Relaxed crystal structures

SrGeO3 (P-1), relaxed in r2SCAN:
{"group": "P-1", "cell": {"a": 8.664, "b": 9.956, "c": 11.178, "alpha": 73.93, "beta": 89.95, "gamma": 77.87}, "sites": [["Sr", "2i", 0.0681, 0.1484, 0.1562], ["Sr", "2i", 0.1011, 0.1488, 0.5155], ["Sr", "2i", 0.2483, 0.4979, 0.0105], ["Sr", "2i", 0.2486, 0.5023, 0.5087], ["Sr", "2i", 0.4153, 0.8501, 0.3371], ["Sr", "2i", 0.4237, 0.8425, 0.9858], ["Ge", "2i", 0.0032, 0.4952, 0.7507], ["Ge", "2i", 0.1056, 0.7909, 0.2165], ["Ge", "2i", 0.2406, 0.2034, 0.861], ["Ge", "2i", 0.2546, 0.7949, 0.7108], ["Ge", "2i", 0.4, 0.2037, 0.359], ["Ge", "2i", 0.4972, 0.5068, 0.7487], ["O", "2i", 0.0037, 0.5866, 0.86], ["O", "2i", 0.0426, 0.4141, 0.4035], ["O", "2i", 0.0774, 0.8963, 0.635], ["O", "2i", 0.0903, 0.1094, 0.8434], ["O", "2i", 0.1234, 0.6265, 0.178], ["O", "2i", 0.1308, 0.7631, 0.3757], ["O", "2i", 0.1849, 0.3684, 0.7403], ["O", "2i", 0.2308, 0.8965, 0.1409], ["O", "2i", 0.2436, 0.76, 0.8708], ["O", "2i", 0.2507, 0.2393, 0.0035], ["O", "2i", 0.2732, 0.1024, 0.3294], ["O", "2i", 0.3148, 0.6288, 0.6745], ["O", "2i", 0.3675, 0.2398, 0.5009], ["O", "2i", 0.3836, 0.3672, 0.2382], ["O", "2i", 0.4015, 0.8937, 0.6467], ["O", "2i", 0.42, 0.0971, 0.8444], ["O", "2i", 0.4539, 0.5865, 0.3588], ["O", "2i", 0.4949, 0.4154, 0.903]]}
